Relaxed structures: amorphous Hf36Si26Nb23Y15 oxide

A learned potential made each cell by melting and quenching, and DFT then relaxed it at 0 K.

A cell of the glass, with its volume free (Hf12Nb7O67Si9Y5), relaxed in r2SCAN+rVV10:
100
Lattice="10.9197 0 0 0 10.9197 0 0 0 10.9197" pbc="T T T"
O 7.611 1.784 0.051
Si 0.828 6.236 0.121
O 10.229 6.778 0.108
O 5.681 4.043 0.343
O 5.181 0.803 0.417
O 8.494 4.655 0.424
O 4.235 6.825 0.47
O 10.466 2.312 0.642
O 2.151 1.549 0.838
Hf 7.273 8.51 0.848
O 3.192 9.848 1.098
O 2.988 4.51 1.15
O 8.919 9.415 1.294
Hf 1.174 3.167 1.398
O 0.411 10.482 1.487
Si 4.61 10.637 1.454
O 1.562 6.653 1.552
Y 7.217 3.299 1.797
O 5.666 9.495 1.891
Si 9.958 10.06 2.334
Nb 1.981 0.266 2.435
Si 2.474 5.514 2.361
O 7.091 7.356 2.473
O 3.98 0.611 2.663
O 9.325 0.439 3.057
O 1.434 4.42 3.059
O 9.765 6.569 3.106
O 1.258 1.825 3.152
O 6.343 4.8 3.227
O 6.572 1.475 3.287
O 3.655 6.058 3.303
O 8.791 3.918 3.373
O 10.489 9.053 3.464
O 3.921 2.917 3.635
Hf 7.982 5.962 3.714
Y 5.603 8.363 3.937
O 2.032 10.222 4.019
Si 10.546 7.565 4.097
Nb 4.994 1.462 4.388
Hf 4.711 4.641 4.428
Hf 8.066 0.596 4.568
O 1.041 7.079 4.613
O 7.357 9.601 4.556
O 4.731 10.4 4.675
Hf 1.843 2.948 4.864
Si 9.303 3.595 4.898
O 3.641 8.238 5.005
O 10.816 3.14 5.124
O 7.006 6.986 5.137
O 3.167 1.303 5.434
O 5.647 3.068 5.426
O 2.834 4.514 5.356
O 8.302 2.446 5.498
O 9.611 7.655 5.482
O 9.051 5.056 5.623
Nb 3.111 9.898 5.656
O 6.379 0.836 5.95
O 4.794 5.875 6.038
Y 2.538 6.543 5.988
O 9.204 10.694 6.11
Hf 7.978 8.649 6.232
O 1.565 10.76 6.783
O 1.894 2.816 7.042
O 5.983 8.363 7.025
Nb 6.563 2.398 7.154
Hf 9.875 6.218 7.154
O 2.4 8.468 7.169
O 4.158 10.621 7.277
O 0.852 5.482 7.371
Hf 6.221 6.192 7.353
O 6.952 4.177 7.511
O 8.079 7.01 7.543
Nb 3.164 1.461 7.558
Si 8.983 0.161 7.696
O 4.696 2.525 7.677
O 10.606 8.028 7.814
O 7.833 9.912 7.928
O 8.402 1.658 8.025
Nb 0.945 9.354 8
Hf 5.728 9.832 8.345
Hf 1.368 4.04 8.643
O 10.32 10.753 8.56
O 6.12 0.969 8.843
O 0.116 2.582 9.023
O 9.392 5.286 9.023
O 5.262 5.941 9.032
O 2.51 1.178 9.191
O 3.172 4.183 9.395
O 4.483 8.902 9.527
O 1.538 9.548 9.755
Y 9.148 3.066 9.865
O 1.797 6.876 9.914
Y 0.645 0.747 10.286
Si 6.528 0.741 10.412
O 6.83 10.042 10.359
Nb 4.407 5.095 10.542
Si 8.905 5.98 10.475
O 7.728 7.084 10.472
Hf 3.08 8.283 10.655
O 0.731 4.617 10.751

A cell of the glass, with its volume free (Hf12Nb8O66Si8Y4), relaxed in r2SCAN+rVV10:
98
Lattice="10.9216 0 0 0 10.9216 0 0 0 10.9216" pbc="T T T"
O 6.699 6.647 0.132
Y 1.038 6.898 0.119
O 4.674 10.23 0.141
Nb 0.59 0.196 0.305
O 8.259 4.398 0.421
Si 3.89 0.718 0.466
O 0.274 1.974 0.62
Y 4.078 7.97 0.7
Hf 6.732 2.682 0.852
O 3 6 0.879
Si 7.371 7.905 0.968
Hf 10.16 3.572 1.264
O 6.739 0.596 1.392
O 8.653 2.141 1.434
O 1.934 8.265 1.564
O 9.846 10.605 1.563
O 10.646 5.68 1.776
O 6.14 8.51 1.837
O 8.516 7.509 2.033
O 3.894 1.022 2.115
O 3.081 3.701 2.153
O 6.287 3.986 2.251
Si 3.229 5.307 2.313
O 1.51 10.85 2.272
Nb 8.533 0.51 2.462
O 3.851 9.34 2.507
Si 2.229 9.423 2.626
O 4.7 5.888 2.827
Hf 5.387 10.579 2.888
O 0.406 2.906 3.04
O 9.007 4.025 3.019
Nb 9.377 5.896 3.082
Hf 2.297 2.223 3.187
Si 5.986 5.06 3.395
O 2.192 5.898 3.418
O 7.434 10.103 3.45
O 6.254 1.68 3.729
O 7.307 6.033 3.688
O 9.257 1.22 4.017
Hf 7.594 8.185 4.037
O 9.616 7.444 4.23
O 1.922 9.101 4.196
O 10.505 5.175 4.547
Hf 9.932 3.035 4.662
O 2.643 3.53 4.729
O 4.65 10.646 4.693
O 5.657 4.307 4.804
O 5.807 8.067 4.815
O 1.834 1.142 4.99
Hf 1.524 5.285 5.125
Nb 6.259 2.501 5.332
O 8.093 3.537 5.52
Nb 1.695 10.324 5.59
O 8.362 8.768 5.821
O 10.874 9.853 6.009
O 4.494 2.033 6.118
O 0.506 3.588 6.108
O 6.845 0.86 6.244
O 1.202 7.108 6.17
Hf 10.154 7.742 6.204
Si 5.556 7.774 6.393
O 9.925 1.701 6.465
Hf 4.938 10.837 6.637
Y 8.747 10.769 6.647
O 4.04 7.361 6.714
Hf 2.726 2.943 6.757
O 6.535 6.53 6.766
O 2.627 4.974 6.916
O 2.945 10.252 6.948
Hf 7.669 4.997 6.964
O 9.43 6.054 7.053
O 5.819 9.156 7.234
Si 10.816 2.681 7.39
O 6.397 3.489 7.505
Hf 2.523 6.813 7.804
O 1.286 2.086 7.927
O 10.235 8.552 8.06
O 9.814 3.632 8.226
O 5.243 0.822 8.493
O 3.75 3.218 8.502
O 0.758 6.154 8.687
O 8.275 10.231 8.672
Nb 5.442 2.686 8.94
O 7.883 5.369 8.976
Nb 10.044 5.43 9.12
O 2.884 7.518 9.638
O 10.429 0.093 9.703
Nb 9.618 9.132 9.669
O 7.164 1.975 9.892
Y 6.638 10.789 10.004
O 9.631 7.017 10.136
O 5.91 4.215 10.318
Si 7.189 5.21 10.435
O 10.892 4.551 10.529
O 2.416 0.536 10.731
O 0.245 9.031 10.81
O 7.905 9.016 10.838
O 4.805 1.972 10.883

A cell of the glass, with its volume free (Hf11Nb8O67Si8Y6), relaxed in r2SCAN+rVV10:
100
Lattice="10.9069 0 0 0 10.9069 0 0 0 10.9069" pbc="T T T"
Hf 0.38 8.954 0.066
Nb 2.641 3.896 0.189
O 4.609 6.382 0.204
O 9.944 3.823 0.383
O 0.021 0.214 0.474
O 8.816 1.676 0.505
Y 2.318 0.593 0.577
O 5.931 10.17 0.737
O 1.328 4.821 1.038
O 4.78 1.616 1.053
O 6.81 5.525 1.089
Nb 8.453 7.185 1.317
O 9.818 8.481 1.344
Hf 8.277 3.902 1.44
O 2.063 9.374 1.358
O 4.668 8.373 1.545
O 3.874 4.301 1.749
Hf 9.63 0.63 1.994
O 2.484 2.169 2.098
O 9.007 5.637 2.254
Si 3.245 8.804 2.302
Y 4.831 6.204 2.451
O 10.777 2.093 2.651
O 7.314 8.054 2.671
O 7.812 10.859 2.746
Hf 4.503 2.635 2.769
O 8.093 2.497 2.888
Hf 5.972 9.657 2.897
O 2.936 7.432 3.077
O 5.937 4.122 3.236
O 3.902 10.052 3.192
O 10.6 10.168 3.302
Nb 1.334 2.71 3.644
O 5.824 1.196 3.656
Si 7.451 1.255 3.733
O 0.994 4.591 3.814
O 5.342 7.782 4.154
O 3.337 2.51 4.373
Nb 0.016 9.135 4.735
Si 6.028 4.585 4.788
O 9.339 8.093 4.75
O 1.034 7.221 4.896
Hf 7.357 7.739 4.915
O 1.876 9.647 4.891
O 6.644 9.768 4.864
O 1.056 1.616 5.048
O 4.439 5.154 4.95
Si 0.778 5.629 5.047
O 7.075 5.758 5.013
O 8.369 1.107 5.06
Y 3.317 7.973 5.271
Y 3.059 0.555 5.487
O 6.206 3.282 5.715
O 10.238 5.414 5.709
O 1.909 5.005 6.109
Si 3.528 5.004 6.328
O 10.369 10.285 6.297
O 9.623 2.941 6.509
O 4.242 9.61 6.496
O 5.023 1.137 6.809
Nb 9.242 1.169 6.821
O 7.339 8.276 6.889
Hf 6.268 10.029 6.86
Si 5.339 2.713 6.979
O 3.729 6.448 7.027
O 3.99 3.645 7.067
Nb 9.837 4.69 7.43
O 1.727 8.646 7.399
O 2.192 0.273 7.481
O 7.728 0.344 7.465
O 8.236 5.331 7.89
Nb 0.593 10.077 8.005
O 10.606 0.903 8.329
O 6.235 3.117 8.258
O 10.76 6.222 8.31
Hf 3.541 9.928 8.46
Y 2.145 6.822 8.585
O 8.664 2.271 8.797
Y 8.407 7.394 8.771
O 5.629 9.548 8.764
O 10.713 3.789 8.926
O 6.177 6.582 9.136
O 10.246 9.054 9.134
Si 7.193 2.462 9.383
O 3.57 8.229 9.494
O 2.088 4.907 9.581
O 1.655 10.094 9.679
O 6.505 1.128 9.906
O 4.012 0.236 10.056
Hf 10.325 2.099 10.106
O 4.408 3.949 10.059
Nb 5.787 5.162 10.289
Hf 0.076 5.338 10.357
Hf 5.418 8.266 10.423
O 1.539 2.378 10.501
O 1.03 7.192 10.543
O 7.167 3.616 10.556
O 9.214 6.333 10.567
O 7.419 8.084 10.769
Si 5.391 0.574 10.888

A cell of the glass, with its volume free (Hf12Nb7O67Si9Y5), relaxed in r2SCAN+rVV10:
100
Lattice="10.8642 0 0 0 10.8642 0 0 0 10.8642" pbc="T T T"
Nb 2.426 7.408 0.071
O 0.739 3.276 0.286
Hf 5.298 2.78 0.37
Si 6.358 0.083 0.633
O 6.438 4.428 0.707
Y 9.544 3.841 0.807
Y 8.44 8.23 0.83
O 0.776 0.398 0.967
O 9.772 6.259 0.975
O 2.076 8.954 0.987
O 6.758 1.578 1.128
O 3.938 6.551 1.302
O 9.005 10.575 1.413
O 3.547 3.242 1.513
O 1.514 6.542 1.701
O 6.762 6.686 1.701
O 6.118 9.85 1.818
Si 6.873 5.136 2.155
O 3.387 0.805 2.25
Hf 2.004 10.295 2.429
O 9.408 2.196 2.486
O 8.273 4.512 2.555
Nb 10.597 6.412 2.622
Si 3.123 2.296 2.803
O 10.823 4.557 2.765
O 9.414 7.987 2.81
O 3.826 8.884 2.954
Hf 3.087 6.821 3.102
Nb 9.516 0.378 3.158
O 5.771 4.676 3.2
Si 5.27 9.646 3.216
O 1.62 2.45 3.35
O 0.19 10.152 3.412
O 2.844 4.975 3.85
O 1.3 7.573 3.919
Hf 9.488 3.541 4.039
O 6.165 8.497 4.042
O 5.194 0.036 4.177
O 3.976 2.607 4.201
O 8.304 10.378 4.18
O 9.47 5.95 4.444
O 2.319 10.237 4.579
Y 8.422 8.234 4.678
Hf 4.692 4.491 4.802
O 4.541 6.606 4.771
O 10.044 1.634 4.893
O 7.847 3.313 5.131
Hf 1.869 3.514 5.091
Nb 1.038 8.99 5.279
Si 5.46 7.813 5.378
O 0.032 4.094 5.548
Y 3.848 0.421 5.742
O 10.255 7.878 5.909
O 1.846 1.765 6.142
O 6.806 7.302 6.135
O 4.516 8.827 6.182
O 3.323 4.27 6.292
O 10.816 10.209 6.328
Hf 10.059 5.868 6.428
O 5.857 4.121 6.489
Si 7.455 3.746 6.61
Hf 0.033 1.306 6.705
O 2.006 8.455 6.706
O 8.199 5.147 6.974
O 4.274 2.054 7.322
O 0.936 5.919 7.351
O 7.763 2.666 7.781
O 10.286 2.726 7.937
O 3.464 6.215 8.003
Hf 4.53 4.183 8.118
Hf 3.67 8.34 8.098
O 8.193 9.144 8.053
O 3.476 10.416 8.106
O 6.138 0.21 8.221
Hf 7.451 6.905 8.156
O 9.45 6.885 8.151
Y 10.591 8.783 8.209
Si 2.024 5.548 8.408
O 5.793 8.505 8.418
O 2.378 3.933 8.562
O 5.944 5.591 8.731
Si 6.849 9.715 8.733
O 0.049 0.189 8.802
Nb 4.464 0.994 8.825
Si 8.985 2.854 8.892
O 1.841 8.166 9.244
O 5.566 2.74 9.302
O 8.852 4.226 9.688
O 3.107 2.006 10.019
O 1.708 5.689 10.04
O 9.14 1.728 10.135
O 7.273 7.213 10.14
O 4.16 7.71 10.083
O 4.202 4.59 10.3
O 10.028 9.137 10.373
O 7.168 10.032 10.366
Nb 10.289 0.145 10.603
Nb 2.384 3.633 10.577
O 4.968 0.522 10.737
Hf 5.558 6.255 10.721

A cell of the glass, with its volume free (Hf12Nb7O67Si9Y5), relaxed in r2SCAN+rVV10:
100
Lattice="10.778 0 0 0 10.778 0 0 0 10.778" pbc="T T T"
O 5.714 4.785 0.03
Nb 5.178 3.007 0.136
O 3.144 3.587 0.096
O 1.221 1.759 0.233
O 6.841 2.163 0.204
O 8.839 4.658 0.205
O 7.565 9.792 0.153
O 0.285 9.481 0.309
Hf 3.134 10.579 0.268
O 6.129 7.563 0.421
Hf 9.219 8.715 0.355
Nb 8.72 2.374 0.567
O 10.499 6.771 0.653
O 2.598 6.193 0.826
Hf 1.528 7.802 0.823
O 4.904 9.889 0.758
O 9.588 0.833 0.986
O 7.669 6.087 1.798
O 2.487 9.258 1.85
O 4.734 3.055 1.925
O 9.985 3.24 1.891
Hf 3.439 4.86 1.942
Si 6.312 6.942 1.931
O 2.887 0.905 2.044
O 8.948 8.632 2.274
O 5.062 6.088 2.439
Y 0.6 1.598 2.521
O 7.651 2.98 2.517
Nb 8.704 4.64 2.639
O 2.256 3.321 3.054
O 0.932 7.785 3.109
O 6.479 8.122 3.056
Si 1.865 9.128 3.372
Nb 3.768 1.78 3.492
O 10.15 5.223 3.633
O 2.87 5.765 3.574
Si 8.023 8.536 3.583
O 5.482 1.208 3.717
O 0.817 10.333 3.736
O 7.565 4.72 4.188
O 4.521 3.509 4.318
O 7.972 10.018 4.25
Hf 6.473 2.953 4.367
Y 4.357 7.23 4.398
O 3.051 8.914 4.394
O 8.633 7.34 4.485
O 10.354 1.633 4.608
Hf 10.728 6.842 4.767
O 2.696 1.48 5.017
Hf 2.645 4.305 4.96
O 7.341 1.6 5.594
O 1.504 5.922 5.661
O 6.057 7.228 5.672
Hf 0.003 10.441 5.676
Si 7.594 10.751 5.679
O 4.096 5.586 5.921
Si 10.478 2.492 5.97
O 0.999 3.446 5.97
O 10.528 8.505 5.98
Y 7.669 5.841 6.103
O 6.32 10.009 6.292
O 6.391 3.859 6.359
O 9.241 3.304 6.543
O 8.965 10.678 6.522
O 9.883 6.129 6.579
O 1.745 10.193 6.728
O 3.371 3.378 6.769
O 0.222 1.323 7.06
Hf 2.38 1.591 7.119
O 3.852 8.358 7.269
Hf 5.913 8.398 7.305
O 7.964 7.791 7.351
O 4.162 0.824 7.497
Hf 7.631 2.797 7.617
Nb 4.498 4.824 7.565
Y 1.059 5.138 7.645
O 1.138 7.613 8.03
Nb 9.697 7.65 7.976
Nb 2.369 8.979 8.137
O 5.834 6.233 8.233
O 6.711 1.152 8.338
O 7.81 4.582 8.48
O 3.102 5.425 8.519
Si 5.157 1.428 8.57
O 1.633 2.889 8.676
O 5.188 3.131 8.709
O 9.929 9.305 8.824
O 10.285 5.91 8.999
O 2.111 0.08 9.102
O 5.74 9.136 9.148
Y 10.702 0.527 9.531
O 9.154 2.231 9.501
Hf 7.11 5.844 9.785
O 8.472 7.332 9.796
O 4.463 1.227 10.077
O 2.715 8.693 10.117
Si 1.71 3.134 10.28
Si 10.241 5.416 10.544
O 0.685 4.361 10.593
Si 6.089 9.198 10.698

A cell of the glass, with its volume free (Hf12Nb8O66Si8Y4), relaxed in r2SCAN+rVV10:
98
Lattice="10.8589 0 0 0 10.8589 0 0 0 10.8589" pbc="T T T"
Si 2.803 3.712 0.097
O 9.585 4.795 0.253
O 4.483 7.413 0.293
O 0.298 0.596 0.438
O 2.206 9.061 0.443
Nb 2.074 0.035 0.685
O 5.38 2.164 0.674
O 8.393 2.061 0.829
Y 10.509 2.765 0.851
O 8.629 9.944 0.984
O 2.815 2.356 1.088
O 6.191 9.152 1.146
O 3.231 4.839 1.179
Nb 8.001 5.764 1.183
O 0.786 6.321 1.411
Hf 2.73 6.942 1.434
Si 5.475 7.774 1.548
O 7.219 4.192 1.632
O 3.894 10.665 1.604
O 6.532 6.694 1.995
Si 7.39 9.952 1.962
O 6.715 0.593 2.092
Nb 4.722 1.448 2.263
O 9.21 6.567 2.296
Nb 7.599 2.496 2.585
O 0.682 3.468 2.627
O 4.365 7.962 2.7
Hf 2.506 3.75 2.894
O 1.916 8.078 2.93
O 10.333 9.195 3.049
O 1.715 10.64 3.021
Hf 0.073 7.31 3.176
O 5.842 2.696 3.257
O 9.067 3.406 3.303
O 2.907 5.777 3.256
O 7.491 9.425 3.518
O 3.39 2.062 3.576
Hf 3.352 9.492 3.578
Si 0.297 10.361 3.847
O 4.898 0.011 3.999
O 10.517 0.962 3.997
O 7.951 1.412 4.317
O 9.736 7.178 4.813
Si 2.714 5.736 4.871
Hf 9.631 2.41 5.003
O 2.592 4.102 5.012
O 1.236 6.415 5.079
Hf 8.103 8.305 5.102
Hf 6.459 0.324 5.214
O 6.337 7.543 5.318
O 0.472 9.7 5.335
O 6.345 4.849 5.385
O 3.14 9.119 5.441
O 4.024 6.337 5.583
O 5.762 2.036 5.924
Y 3.544 2.193 5.87
Si 5.62 6.197 5.865
O 10.206 4.369 6.024
O 7.922 9.913 6.247
Hf 10.524 6.29 6.482
O 8.328 2.673 6.621
O 10.726 2.009 6.763
Hf 1.772 9.507 6.821
O 2.36 0.572 6.867
O 8.617 7.011 6.937
Hf 6.524 3.619 7.044
O 5.67 10.577 6.995
O 4.467 3.797 7.169
O 5.929 6.083 7.514
O 0.956 7.528 7.548
O 2.169 3.035 7.806
Nb 9.657 3.594 7.823
O 2.777 5.658 7.852
O 8.122 4.707 8.118
Hf 1.04 1.358 8.249
Si 3.273 4.143 8.172
Nb 6.999 10.028 8.21
O 3.088 8.44 8.306
O 10.655 5.292 8.441
O 0.473 10.301 8.393
Nb 7.403 6.916 8.475
Si 2.252 7.059 8.469
O 5.997 8.363 8.663
O 8.36 8.66 8.74
O 6.534 2.761 8.89
O 8.239 0.371 9.103
O 10.337 2.514 9.236
O 3.767 3.884 9.69
O 5.835 10.789 9.675
O 2.682 0.461 9.857
Y 4.285 9.311 9.921
O 1.99 6.673 10.033
Y 9.805 9.773 10.045
Hf 6.891 1.555 10.286
O 7.492 6.388 10.257
O 10.192 7.51 10.274
Nb 0.108 5.906 10.396
O 1.247 3.973 10.577
